Relaxed point defects in Ag2CdSiSe2S2 (C2)

Each is one defect in a periodic cell, named by the atoms that it adds and removes. Nearby atoms may have rearranged, and its site needn't be the most stable one. Unless it was free, the lattice is the bulk crystal's, which may come from another functional.

Hg in place of one Si atom (Ag12Cd6HgS12Se12Si5, charge +2, atomic moments summing to 1.5 μB), loosely relaxed in r2SCAN:
48
Lattice="4.0881 -8.5126 5.1777 4.0881 8.5126 5.1777 -4.8849 0 10.2661" pbc="T T T"
S 0.765 1.405 1.896
Ag 1.537 2.79 3.723
Ag 1.567 -2.982 3.763
Se -0.279 -1.412 4.634
Cd 3.985 0.058 5.189
Se 2.139 -4.143 6.041
Se 2.056 1.68 6.066
Ag 0.083 -0.009 6.789
S 4.531 -1.618 7.096
S -1.997 1.3 7.094
S 4.546 4.196 7.129
Si 2.866 -2.772 7.744
Si 2.871 3 7.747
Hg 2.872 8.434 7.727
S 1.2 -1.618 8.393
S 1.198 4.205 8.36
Ag 5.635 0.008 8.694
Ag -0.812 2.786 8.715
Ag -0.949 -2.868 8.868
Se 3.586 -4.142 9.447
Se 3.678 1.691 9.441
Se -2.91 -1.187 9.457
Cd 1.482 -5.607 10.299
Cd 1.752 0.054 10.297
Cd 1.694 5.724 10.424
Se 6.025 -1.421 10.831
Se -0.256 1.622 11.087
Se -0.427 -4.044 11.194
Ag 4.177 -2.98 11.724
Ag -2.2 -0.035 11.775
Ag 4.188 2.806 11.794
S 2.123 -1.601 12.272
S 2.109 4.099 12.353
Si 0.428 -8.411 12.882
Si 0.426 -2.754 12.877
Si 0.423 2.905 12.873
S -1.268 4.088 13.394
S -1.27 -1.598 13.48
S 4.979 1.391 13.589
Ag 3.05 -0.038 13.983
Se 1.281 -4.035 14.566
Se 1.109 1.624 14.658
Cd -0.834 5.705 15.326
Cd -0.633 -5.595 15.455
Se 3.765 -1.181 16.302
Ag 1.801 -2.859 16.892
Ag 1.67 2.769 17.037
S 2.848 1.294 18.674

Hg in place of one Si atom (Ag12Cd6HgS12Se12Si5, charge +4, atomic moments summing to 1.5 μB), loosely relaxed in r2SCAN:
48
Lattice="4.0881 -8.5126 5.1777 4.0881 8.5126 5.1777 -4.8849 0 10.2661" pbc="T T T"
S 0.449 0.596 2.756
Ag 1.751 2.534 3.396
Ag 1.732 -2.961 3.789
Se 0.099 -0.915 4.275
Cd 3.936 0.029 5.164
Se 2.08 -4.211 6.049
Se 2.093 1.786 6.014
Ag 0.354 -0.058 6.775
S 4.507 -1.668 7.022
S -1.844 1.162 7.112
S 4.628 4.206 7.225
Si 2.884 -2.841 7.735
Si -3.573 0.106 7.796
Si 2.937 3.012 7.771
S 1.261 4.256 8.319
S 1.216 -1.708 8.425
Ag 5.62 -0.02 8.545
Ag -0.79 2.834 8.622
Ag -0.974 -2.859 8.985
Se 3.744 -4.321 9.285
Se 3.693 1.636 9.431
Se -2.856 -1.112 9.607
Cd 1.719 0.051 10.279
Cd 1.727 -5.554 10.511
Cd 1.269 5.475 10.51
Se 5.939 -1.631 10.59
Se -0.251 1.698 11.074
Se -0.299 -4.056 11.242
Ag 4.077 -3.199 11.607
Ag -2.336 0.414 11.803
Ag 4.076 2.771 11.751
S 2.219 -1.574 12.228
Hg 5.898 0.013 12.455
S 2.075 4.132 12.454
Si 0.489 -2.658 12.867
Si 0.402 2.901 12.939
S -1.219 -1.48 13.362
S -1.288 4.107 13.473
S 4.763 1.622 13.803
Ag 2.966 -0.016 13.984
Se 1.367 -3.95 14.573
Se 1.066 1.642 14.729
Cd -0.815 -5.243 15.015
Cd -0.701 5.71 15.467
Se 3.766 -1.103 16.354
Ag 1.845 -2.839 16.951
Ag 1.784 2.793 17.043
S 2.875 1.255 18.74

Hg in place of one Si atom (Ag12Cd6HgS12Se12Si5, charge -1, atomic moments summing to 0.8 μB), loosely relaxed in r2SCAN:
48
Lattice="4.0881 -8.5126 5.1777 4.0881 8.5126 5.1777 -4.8849 0 10.2661" pbc="T T T"
S 0.827 1.364 1.894
Ag 1.577 -3.043 3.737
Ag 1.591 2.758 3.739
Se -0.258 -1.401 4.574
Cd 3.915 0.096 5.162
Se 2.139 -4.125 6.061
Se 1.997 1.673 6.103
Ag 0.042 -0.095 6.784
S 4.49 -1.582 7.064
S -2.006 1.319 7.084
S 4.53 4.174 7.083
Si 2.869 3.005 7.748
Si 2.86 -2.763 7.755
S 1.227 -1.58 8.434
S 1.217 4.188 8.414
Ag 5.684 -0.064 8.674
Ag -0.852 2.797 8.742
Ag -0.898 -2.881 8.837
Se 3.582 -4.136 9.426
Se -2.895 -1.205 9.402
Se 3.732 1.678 9.403
Cd 1.478 -5.624 10.233
Cd 1.815 0.088 10.331
Cd 1.722 5.794 10.432
Se 5.995 -1.423 10.865
Se -0.207 1.635 11.085
Se -0.403 -4.022 11.191
Ag -2.119 -0.091 11.704
Ag 4.166 -3.059 11.751
Ag 4.152 2.783 11.763
S 2.128 -1.596 12.271
S 2.098 4.113 12.341
Si 0.429 -8.391 12.885
Si 0.43 -2.729 12.878
Hg 6.954 0.021 12.88
Si 0.421 2.929 12.873
S -1.256 4.111 13.405
S -1.267 -1.597 13.49
S 4.921 1.366 13.585
Ag 2.987 -0.086 14.058
Se 1.255 -4.015 14.574
Se 1.055 1.635 14.658
Cd -0.856 5.768 15.328
Cd -0.63 -5.608 15.537
Se 3.748 -1.196 16.36
Ag 1.742 -2.864 16.923
Ag 1.711 2.768 17.01
S 2.862 1.319 18.691

Hg in place of one Si atom (Ag12Cd6HgS12Se12Si5, charge +1, atomic moments summing to 2.3 μB), loosely relaxed in r2SCAN:
48
Lattice="4.0881 -8.5126 5.1777 4.0881 8.5126 5.1777 -4.8849 0 10.2661" pbc="T T T"
S 0.784 1.418 1.877
Ag 1.565 -3.001 3.735
Ag 1.54 2.782 3.732
Se -0.28 -1.397 4.588
Cd 3.959 0.06 5.169
Se 2.134 -4.152 6.029
Se 2.037 1.667 6.075
Ag 0.089 -0.064 6.777
S 4.506 -1.623 7.072
S -1.985 1.293 7.104
S 4.534 4.175 7.112
Si 2.859 -2.794 7.738
Si 2.867 2.99 7.746
S 1.207 -1.628 8.406
S 1.201 4.182 8.374
Ag 5.622 -0.045 8.692
Ag -0.853 2.809 8.746
Ag -0.956 -2.865 8.885
Se 3.582 -4.151 9.45
Se -2.937 -1.2 9.44
Se 3.692 1.679 9.429
Cd 1.492 -5.612 10.316
Cd 1.768 0.058 10.3
Cd 1.722 5.733 10.405
Se 6.012 -1.41 10.867
Se -0.236 1.639 11.086
Se -0.415 -4.033 11.197
Ag 4.167 -3.009 11.746
Ag -2.189 -0.036 11.71
Ag 4.17 2.801 11.787
S 2.124 -1.587 12.275
S 2.105 4.116 12.355
Si 0.424 -8.394 12.876
Si 0.421 -2.733 12.874
Hg 6.952 -0.004 12.896
Si 0.419 2.925 12.871
S -1.276 4.098 13.392
S -1.282 -1.578 13.457
S 4.954 1.406 13.607
Ag 3.03 -0.041 14.009
Se 1.256 -4.006 14.572
Se 1.086 1.637 14.653
Cd -0.874 5.712 15.34
Cd -0.647 -5.598 15.438
Se 3.782 -1.186 16.304
Ag 1.801 -2.836 16.897
Ag 1.681 2.77 17.012
S 2.836 1.289 18.663

Hg in place of one Si atom (Ag12Cd6HgS12Se12Si5, charge +3, atomic moments summing to 0.8 μB), loosely relaxed in r2SCAN:
48
Lattice="4.0881 -8.5126 5.1777 4.0881 8.5126 5.1777 -4.8849 0 10.2661" pbc="T T T"
S 0.761 1.415 1.893
Ag 1.51 2.774 3.74
Ag 1.559 -2.958 3.76
Se -0.304 -1.412 4.63
Cd 3.997 0.036 5.199
Se 2.138 -4.162 6.022
Se 2.059 1.664 6.065
Ag 0.093 -0.025 6.789
S 4.528 -1.644 7.114
S -1.996 1.265 7.113
S 4.535 4.188 7.151
Si 2.861 -2.803 7.747
Hg 2.853 8.481 7.747
Si 2.856 2.988 7.752
S 1.176 4.189 8.349
S 1.191 -1.648 8.386
Ag 5.609 -0.003 8.719
Ag -0.831 2.777 8.74
Ag -0.968 -2.88 8.867
Se 3.578 -4.164 9.47
Se -2.924 -1.214 9.472
Se 3.651 1.679 9.452
Cd 1.487 -5.628 10.348
Cd 1.722 0.032 10.305
Cd 1.683 5.691 10.416
Se 6.02 -1.412 10.861
Se -0.282 1.601 11.098
Se -0.431 -4.052 11.193
Ag 4.158 -2.961 11.735
Ag -2.232 -0.044 11.787
Ag 4.198 2.808 11.778
S 2.111 -1.604 12.292
S 2.099 4.074 12.356
Si 0.416 -8.445 12.882
Si 0.415 -2.774 12.886
Si 0.41 2.884 12.883
S -1.286 4.062 13.409
S -1.279 -1.6 13.478
S 4.955 1.418 13.602
Ag 3.06 -0.04 13.977
Se 1.262 -4.051 14.58
Se 1.113 1.607 14.668
Cd -0.857 5.685 15.342
Cd -0.655 -5.631 15.415
Se 3.754 -1.21 16.292
Ag 1.8 -2.876 16.904
Ag 1.657 2.781 17.028
S 2.827 1.263 18.652

Co in place of one Si atom (Ag12Cd6CoS12Se12Si5, charge -1, atomic moments summing to 3.5 μB), loosely relaxed in r2SCAN:
48
Lattice="4.0881 -8.5126 5.1777 4.0881 8.5126 5.1777 -4.8849 0 10.2661" pbc="T T T"
S 0.521 1.308 1.918
Ag 1.498 -2.969 3.746
Ag 1.58 2.677 3.655
Se -0.396 -1.243 4.331
Cd 4.003 5.77 5.14
Cd 3.988 0.076 5.154
Se 2.084 -4.097 6.054
Se 2.032 1.638 6.069
Ag 0.068 -0.189 6.651
S 4.521 -1.578 7.093
S -1.971 1.277 7.106
S 4.544 4.124 7.108
Co 2.871 -8.41 7.746
Si 2.868 -2.766 7.742
Si 2.87 2.964 7.743
S 1.212 -1.583 8.395
S 1.196 4.126 8.378
Ag -0.912 2.788 8.808
Ag -0.95 -2.859 8.851
Ag 5.65 -0.186 8.85
Se 3.654 -4.095 9.432
Se -2.92 -1.184 9.437
Se 3.707 1.648 9.427
Cd 1.602 -5.631 10.264
Cd 1.752 0.074 10.326
Cd 1.74 5.773 10.341
Se -0.272 1.63 11.134
Se -0.338 -4.035 11.164
Se 6.144 -1.246 11.159
Ag 4.24 -2.969 11.74
Ag -2.298 0.008 11.784
Ag 4.154 2.686 11.847
S 2.136 -1.586 12.29
S 2.115 4.114 12.308
Si 0.426 -8.396 12.876
Si 0.427 -2.722 12.875
Si 0.426 2.951 12.875
S -1.267 4.11 13.444
S -1.282 -1.585 13.46
S 5.211 1.299 13.57
Ag 3.143 0.001 13.974
Se 1.193 -4.029 14.59
Se 1.128 1.634 14.619
Cd -0.751 -5.629 15.481
Se 3.776 -1.191 16.319
Ag 1.791 -2.857 16.909
Ag 1.764 2.782 16.949
S 2.818 1.27 18.65

Co in place of one Si atom (Ag12Cd6CoS12Se12Si5, charge +1, atomic moments summing to 1.9 μB), loosely relaxed in r2SCAN:
48
Lattice="4.0881 -8.5126 5.1777 4.0881 8.5126 5.1777 -4.8849 0 10.2661" pbc="T T T"
S 0.469 1.24 1.964
Ag 1.568 2.685 3.613
Ag 1.507 -2.932 3.777
Se -0.39 -1.204 4.319
Cd 4.091 -5.653 5.203
Cd 4.033 0.047 5.157
Cd 4.025 5.757 5.157
Se 2.076 1.655 6.036
Se 2.06 -4.106 6.061
Ag 0.117 -0.122 6.641
S 4.543 -1.599 7.105
S -1.957 1.261 7.109
S 4.551 4.158 7.15
Co 2.87 -8.46 7.744
Si 2.867 -2.751 7.743
Si 2.871 2.964 7.745
S 1.192 4.16 8.339
S 1.188 -1.599 8.379
Ag -0.892 2.815 8.791
Ag -0.981 -2.867 8.871
Ag 5.607 -0.126 8.854
Se 3.67 -4.103 9.424
Se -2.926 -1.17 9.47
Se 3.667 1.66 9.46
Cd 1.642 -5.653 10.28
Cd 1.706 0.044 10.324
Cd 1.72 5.763 10.326
Se -0.328 -4.076 11.148
Se -0.297 1.644 11.128
Se 6.14 -1.212 11.168
Ag 4.229 -2.932 11.716
Ag -2.299 0.047 11.79
Ag 4.167 2.69 11.894
S 2.132 -1.602 12.31
S 2.124 4.12 12.294
Si 0.426 -8.402 12.875
Si 0.424 -2.769 12.875
Si 0.427 2.952 12.875
S -1.284 -1.598 13.438
S 5.266 1.229 13.528
S -1.271 4.116 13.459
Ag 3.146 0.037 13.96
Se 1.174 -4.07 14.608
Se 1.157 1.643 14.622
Se 3.782 -1.175 16.283
Ag 1.827 -2.868 16.89
Ag 1.74 2.804 16.965
S 2.803 1.253 18.648

Co in place of one Si atom (Ag12Cd6CoS12Se12Si5, charge +3), relaxed in r2SCAN:
48
Lattice="4.0881 -8.5126 5.1777 4.0881 8.5126 5.1777 -4.8849 0 10.2661" pbc="T T T"
S 0.428 1.249 1.929
Ag 1.516 2.658 3.635
Ag 1.508 -2.91 3.741
Se -0.447 -1.202 4.239
Cd 4.051 5.693 5.136
Cd 4.056 0.052 5.195
Se 2.051 -4.096 6.037
Se 2.08 1.646 6.036
Ag 0.08 -0.115 6.599
S -1.946 1.266 7.111
S 4.559 -1.585 7.165
S 4.558 4.143 7.152
Co 2.878 -8.418 7.75
Si 2.87 -2.764 7.745
Si 2.868 2.958 7.749
S 1.18 -1.583 8.324
S 1.176 4.143 8.347
Ag -0.902 2.797 8.822
Ag -0.971 -2.813 8.875
Ag 5.643 -0.118 8.91
Se 3.685 -4.091 9.455
Se -2.948 -1.168 9.487
Se 3.659 1.659 9.467
Cd 1.657 -5.605 10.329
Cd 1.688 0.052 10.297
Cd 1.684 5.706 10.353
Se -0.342 -4.048 11.139
Se -0.319 1.638 11.143
Se 6.2 -1.197 11.257
Ag 4.237 -2.91 11.76
Ag -2.335 0.051 11.799
Ag 4.205 2.678 11.889
S 2.138 -1.58 12.302
S 2.143 4.111 12.333
Si 0.423 -8.403 12.872
Si 0.426 -2.742 12.877
Si 0.421 2.961 12.876
S -1.306 4.101 13.425
S -1.284 -1.573 13.452
S 5.318 1.239 13.555
Ag 3.182 0.067 13.944
Se 1.189 -4.05 14.611
Se 1.172 1.643 14.611
Cd -0.81 -5.608 15.414
Se 3.79 -1.164 16.258
Ag 1.824 -2.824 16.882
Ag 1.752 2.804 16.933
S 2.79 1.261 18.634

Co in place of one Si atom (Ag12Cd6CoS12Se12Si5, charge -3, atomic moments summing to 2 μB), loosely relaxed in r2SCAN:
48
Lattice="4.0881 -8.5126 5.1777 4.0881 8.5126 5.1777 -4.8849 0 10.2661" pbc="T T T"
S 0.538 1.281 1.946
Ag 1.498 -2.991 3.749
Ag 1.634 2.627 3.651
Se -0.322 -1.225 4.36
Cd 3.854 0.094 5.099
Cd 3.944 5.829 5.122
Cd 4.149 -5.667 5.292
Se 2.068 -4.113 6.066
Se 1.955 1.667 6.113
Ag 0.039 -0.274 6.713
S 4.473 -1.566 7.027
S -1.97 1.296 7.111
S 4.536 4.148 7.062
Co 2.863 -8.466 7.738
Si 2.868 -2.785 7.742
Si 2.871 2.997 7.744
S 1.209 4.154 8.429
S 1.255 -1.576 8.461
Ag -0.937 -2.822 8.828
Ag 5.691 -0.274 8.784
Ag -0.925 2.824 8.817
Se 3.665 -4.117 9.416
Se -2.923 -1.175 9.425
Se 3.782 1.668 9.38
Cd 1.588 -5.675 10.189
Cd 1.882 0.088 10.38
Cd 1.807 5.839 10.362
Se -0.311 -4.036 11.145
Se 6.069 -1.247 11.124
Se -0.206 1.624 11.116
Ag 4.233 -3.003 11.737
Ag -2.269 0.057 11.762
Ag 4.104 2.632 11.84
S 2.149 -1.603 12.334
S 2.115 4.12 12.315
Si 0.427 -8.373 12.879
Si 0.427 -2.731 12.875
Si 0.428 2.952 12.874
S -1.295 -1.601 13.416
S -1.262 4.114 13.435
S 5.185 1.27 13.54
Ag 3.11 0.038 14.008
Se 1.168 -4.027 14.613
Se 1.062 1.626 14.634
Se 3.78 -1.187 16.341
Ag 1.772 -2.818 16.939
Ag 1.779 2.812 16.936
S 2.82 1.292 18.648

Co in place of one Si atom (Ag12Cd6CoS12Se12Si5, charge -2, atomic moments summing to 2.7 μB), loosely relaxed in r2SCAN:
48
Lattice="4.0881 -8.5126 5.1777 4.0881 8.5126 5.1777 -4.8849 0 10.2661" pbc="T T T"
S 0.595 1.308 1.93
Ag 1.493 -2.976 3.745
Ag 1.599 2.7 3.663
Se -0.362 -1.242 4.337
Cd 3.948 0.082 5.145
Cd 3.973 5.808 5.157
Se 2.105 -4.1 6.049
Se 2.008 1.644 6.08
Ag 0.062 -0.22 6.652
S 4.507 -1.571 7.08
S -1.977 1.285 7.105
S 4.541 4.115 7.092
Co 2.87 -8.366 7.746
Si 2.866 -2.772 7.742
Si 2.87 2.967 7.743
S 1.224 -1.574 8.411
S 1.198 4.116 8.395
Ag -0.929 -2.864 8.83
Ag 5.661 -0.222 8.849
Ag -0.92 2.785 8.815
Se 3.63 -4.097 9.436
Se -2.915 -1.2 9.415
Se 3.73 1.651 9.414
Cd 1.568 -5.656 10.226
Cd 1.792 0.08 10.338
Cd 1.77 5.813 10.323
Se -0.245 1.629 11.132
Se -0.342 -4.026 11.162
Se 6.11 -1.249 11.156
Ag 4.246 -2.979 11.739
Ag -2.258 -0.02 11.746
Ag 4.135 2.704 11.835
S 2.136 -1.591 12.292
S 2.102 4.128 12.295
Si 0.426 -8.39 12.876
Si 0.427 -2.72 12.875
Si 0.426 2.958 12.875
S -1.281 -1.589 13.458
S -1.253 4.124 13.456
S 5.138 1.299 13.558
Ag 3.102 -0.027 14.01
Se 1.195 -4.021 14.593
Se 1.102 1.633 14.621
Cd -0.719 -5.655 15.521
Se 3.772 -1.206 16.34
Ag 1.773 -2.862 16.929
Ag 1.769 2.778 16.943
S 2.826 1.279 18.65

Co in place of one Si atom (Ag12Cd6CoS12Se12Si5, atomic moments summing to 2.7 μB), loosely relaxed in r2SCAN:
48
Lattice="4.0881 -8.5126 5.1777 4.0881 8.5126 5.1777 -4.8849 0 10.2661" pbc="T T T"
S 0.507 1.252 1.926
Ag 1.574 2.658 3.636
Ag 1.505 -2.955 3.767
Se -0.383 -1.21 4.313
Cd 4.011 5.772 5.128
Cd 4.109 -5.656 5.206
Cd 3.999 0.068 5.158
Se 2.064 -4.109 6.06
Se 2.044 1.654 6.062
Ag 0.087 -0.168 6.643
S 4.527 -1.591 7.093
S -1.961 1.27 7.121
S 4.542 4.155 7.124
Co 2.862 -8.42 7.741
Si 2.866 -2.758 7.745
Si 2.871 2.975 7.747
S 1.2 -1.59 8.389
S 1.201 4.164 8.367
Ag 5.638 -0.16 8.841
Ag -0.89 2.818 8.796
Ag -0.963 -2.866 8.861
Se 3.663 -4.109 9.42
Se -2.921 -1.179 9.448
Se 3.692 1.658 9.44
Cd 1.618 -5.648 10.292
Cd 1.74 0.055 10.329
Cd 1.737 5.792 10.35
Se -0.274 1.633 11.121
Se -0.333 -4.054 11.16
Se 6.141 -1.221 11.158
Ag 4.242 -2.958 11.718
Ag -2.272 0.026 11.786
Ag 4.163 2.674 11.869
S 2.14 -1.601 12.302
S 2.118 4.114 12.301
Si 0.428 -8.4 12.88
Si 0.426 -2.746 12.878
Si 0.423 2.951 12.871
S -1.278 4.106 13.44
S -1.281 -1.596 13.458
S 5.226 1.264 13.574
Ag 3.126 0.022 13.975
Se 1.177 -4.057 14.602
Se 1.127 1.641 14.622
Se 3.777 -1.178 16.307
Ag 1.808 -2.861 16.892
Ag 1.744 2.801 16.958
S 2.81 1.264 18.641

Co in place of one Si atom (Ag12Cd6CoS12Se12Si5, charge +2, atomic moments summing to 1 μB), loosely relaxed in r2SCAN:
48
Lattice="4.0881 -8.5126 5.1777 4.0881 8.5126 5.1777 -4.8849 0 10.2661" pbc="T T T"
S 0.426 1.251 1.916
Ag 1.517 2.67 3.602
Ag 1.494 -2.913 3.763
Se -0.445 -1.208 4.274
Cd 4.042 5.708 5.136
Cd 4.044 0.041 5.168
Se 2.053 -4.099 6.043
Se 2.072 1.647 6.022
Ag 0.086 -0.117 6.603
S 4.55 -1.593 7.137
S -1.959 1.257 7.122
S 4.546 4.15 7.158
Co 2.866 -8.431 7.745
Si 2.863 -2.75 7.74
Si 2.866 2.947 7.743
S 1.177 -1.59 8.342
S 1.183 4.148 8.332
Ag -0.897 2.817 8.805
Ag -0.978 -2.851 8.862
Ag 5.629 -0.134 8.894
Se 3.668 -4.096 9.437
Se -2.94 -1.177 9.475
Se 3.661 1.649 9.466
Cd 1.639 -5.622 10.331
Cd 1.692 0.036 10.313
Cd 1.691 5.716 10.343
Se -0.342 -4.052 11.144
Se -0.31 1.637 11.124
Se 6.185 -1.217 11.217
Ag 4.237 -2.924 11.728
Ag -2.329 0.062 11.775
Ag 4.202 2.676 11.892
S 2.137 -1.587 12.312
S 2.134 4.1 12.309
Si 0.418 -8.414 12.871
Si 0.419 -2.748 12.872
Si 0.42 2.943 12.872
S -1.294 -1.578 13.434
S -1.296 4.097 13.435
S 5.298 1.244 13.563
Ag 3.164 0.058 13.966
Se 1.177 -4.054 14.601
Se 1.16 1.643 14.622
Cd -0.808 -5.625 15.407
Se 3.783 -1.181 16.267
Ag 1.818 -2.856 16.88
Ag 1.738 2.817 16.948
S 2.79 1.247 18.624

Mn in place of one Si atom (Ag12Cd6MnS12Se12Si5, charge +3, atomic moments summing to 3.6 μB), relaxed in r2SCAN:
48
Lattice="4.0881 -8.5126 5.1777 4.0881 8.5126 5.1777 -4.8849 0 10.2661" pbc="T T T"
S 0.493 1.277 1.912
Ag 1.604 2.707 3.575
Ag 1.516 -3.003 3.72
Se -0.381 -1.287 4.344
Cd 3.984 0.039 5.123
Cd 4.036 5.715 5.147
Cd 4.055 -5.621 5.159
Se 2.024 1.61 6.015
Se 2.039 -4.113 6.055
Ag 0.076 -0.152 6.689
S 4.517 -1.575 7.101
S -1.951 1.272 7.13
S 4.529 4.101 7.121
Mn 2.872 -8.464 7.75
Si 2.872 -2.784 7.741
Si 2.868 2.889 7.743
S 1.224 -1.578 8.389
S 1.204 4.098 8.364
Ag 5.659 -0.156 8.818
Ag -0.94 2.855 8.808
Ag -0.928 -2.773 8.851
Se 3.693 -4.11 9.433
Se -2.942 -1.182 9.479
Se 3.717 1.62 9.474
Cd 1.678 -5.625 10.316
Cd 1.702 5.713 10.336
Cd 1.76 0.047 10.361
Se -0.308 -4.041 11.115
Se -0.257 1.657 11.103
Se 6.125 -1.285 11.153
Ag -2.263 0.1 11.746
Ag 4.219 -3 11.774
Ag 4.128 2.711 11.925
S 2.158 -1.587 12.336
S 2.128 4.141 12.344
Si 0.428 -8.415 12.872
Si 0.425 -2.727 12.873
Si 0.426 2.952 12.878
S -1.308 -1.586 13.409
S -1.278 4.136 13.413
S 5.238 1.266 13.569
Ag 3.107 0.086 14.013
Se 1.156 -4.038 14.63
Se 1.113 1.657 14.653
Se 3.795 -1.19 16.277
Ag 1.778 -2.785 16.907
Ag 1.786 2.859 16.955
S 2.804 1.266 18.616

Mn in place of one Si atom (Ag12Cd6MnS12Se12Si5, charge +1, atomic moments summing to 2.1 μB), relaxed in r2SCAN:
48
Lattice="4.0881 -8.5126 5.1777 4.0881 8.5126 5.1777 -4.8849 0 10.2661" pbc="T T T"
S 0.515 1.31 1.907
Ag 1.552 2.716 3.64
Ag 1.52 -2.96 3.747
Se -0.413 -1.284 4.353
Cd 4.03 0.048 5.164
Se 2.081 -4.103 6.047
Se 2.066 1.637 6.029
Ag 0.097 -0.123 6.644
S 4.539 -1.587 7.117
S -1.965 1.266 7.114
S 4.54 4.135 7.139
Si 2.868 -2.751 7.744
Si 2.869 2.937 7.744
Mn 2.876 -8.436 7.752
S 1.196 4.135 8.349
S 1.194 -1.589 8.37
Ag -0.958 -2.865 8.849
Ag -0.897 2.808 8.793
Ag 5.627 -0.127 8.856
Se 3.651 -4.097 9.443
Se -2.924 -1.186 9.458
Se 3.673 1.642 9.463
Cd 1.623 -5.61 10.337
Cd 1.711 0.046 10.321
Cd 1.677 5.722 10.353
Se 6.164 -1.281 11.145
Se -0.288 1.635 11.117
Se -0.337 -4.038 11.157
Ag 4.223 -2.955 11.746
Ag -2.286 0.036 11.767
Ag 4.179 2.714 11.86
S 2.141 -1.579 12.304
S 2.117 4.104 12.308
Si 0.425 -8.41 12.876
Si 0.426 -2.729 12.875
Si 0.425 2.928 12.876
S -1.29 -1.576 13.447
S -1.269 4.104 13.441
S 5.223 1.301 13.579
Ag 3.136 0.031 13.986
Se 1.187 -4.037 14.596
Se 1.144 1.636 14.633
Cd -0.777 -5.611 15.409
Cd -0.824 5.719 15.398
Se 3.778 -1.187 16.295
Ag 1.805 -2.862 16.903
Ag 1.746 2.806 16.959
S 2.81 1.26 18.637

Mn in place of one Si atom (Ag12Cd6MnS12Se12Si5, charge -1, atomic moments summing to 3.7 μB), loosely relaxed in r2SCAN:
48
Lattice="4.0881 -8.5126 5.1777 4.0881 8.5126 5.1777 -4.8849 0 10.2661" pbc="T T T"
S 0.672 1.266 1.897
Ag 1.601 2.693 3.671
Ag 1.5 -2.977 3.766
Se -0.335 -1.207 4.401
Cd 3.951 0.082 5.142
Cd 3.999 5.81 5.128
Se 2.088 -4.12 6.059
Se 2.016 1.659 6.083
Ag 0.092 -0.17 6.723
S 4.501 -1.591 7.058
S -1.972 1.286 7.115
S 4.535 4.159 7.1
Mn 2.865 -8.342 7.744
Si 2.865 -2.773 7.743
Si 2.87 2.99 7.744
S 1.226 -1.594 8.429
S 1.208 4.165 8.388
Ag -0.925 -2.884 8.845
Ag 5.628 -0.173 8.777
Ag -0.893 2.812 8.796
Se 3.642 -4.122 9.423
Se -2.905 -1.203 9.407
Se 3.724 1.666 9.414
Cd 1.585 -5.66 10.265
Cd 1.789 0.076 10.339
Cd 1.752 5.823 10.348
Se 6.093 -1.228 11.083
Se -0.229 1.647 11.114
Se -0.343 -4.048 11.163
Ag 4.237 -2.981 11.717
Ag -2.164 -0.057 11.707
Ag 4.138 2.695 11.833
S 2.135 -1.61 12.288
S 2.115 4.128 12.299
Si 0.426 -8.389 12.878
Si 0.426 -2.742 12.876
Si 0.427 2.962 12.872
S -1.263 4.124 13.443
S -1.282 -1.607 13.464
S 5.059 1.265 13.603
Ag 3.01 -0.065 14.051
Se 1.19 -4.046 14.595
Se 1.086 1.652 14.634
Cd -0.739 -5.663 15.491
Se 3.764 -1.208 16.348
Ag 1.767 -2.877 16.911
Ag 1.745 2.796 16.961
S 2.819 1.277 18.645

Mn in place of one Si atom (Ag12Cd6MnS12Se12Si5, charge -3, atomic moments summing to 3.9 μB), loosely relaxed in r2SCAN:
48
Lattice="4.0881 -8.5126 5.1777 4.0881 8.5126 5.1777 -4.8849 0 10.2661" pbc="T T T"
S 0.693 1.342 1.906
Ag 1.532 -3.02 3.727
Ag 1.605 2.732 3.705
Se -0.304 -1.292 4.407
Cd 3.918 0.089 5.145
Cd 3.974 5.8 5.135
Se 2.109 -4.13 6.047
Se 1.974 1.653 6.104
Ag 0.061 -0.221 6.715
S 4.487 -1.59 7.057
S -1.977 1.284 7.102
S 4.535 4.125 7.069
Mn 2.866 -8.376 7.736
Si 2.866 -2.801 7.745
Si 2.87 2.977 7.744
S 1.242 -1.592 8.436
S 1.211 4.132 8.422
Ag -0.919 -2.845 8.826
Ag 5.667 -0.216 8.78
Ag -0.924 2.817 8.785
Se 3.622 -4.13 9.442
Se -2.917 -1.206 9.408
Se 3.763 1.655 9.388
Cd 1.557 -5.654 10.243
Cd 1.825 0.088 10.345
Cd 1.777 5.814 10.351
Se 6.052 -1.309 11.074
Se -0.22 1.653 11.107
Se -0.347 -4.018 11.161
Ag -2.19 -0.033 11.702
Ag 4.202 -3.026 11.761
Ag 4.123 2.728 11.793
S 2.139 -1.594 12.304
S 2.106 4.138 12.313
Si 0.426 -8.39 12.879
Si 0.426 -2.72 12.875
Si 0.426 2.962 12.872
S -1.285 -1.592 13.449
S -1.257 4.134 13.434
S 5.039 1.333 13.583
Ag 3.031 -0.036 14.057
Se 1.2 -4.012 14.594
Se 1.07 1.656 14.641
Cd -0.703 -5.647 15.511
Se 3.773 -1.208 16.35
Ag 1.761 -2.841 16.932
Ag 1.779 2.802 16.963
S 2.829 1.283 18.657
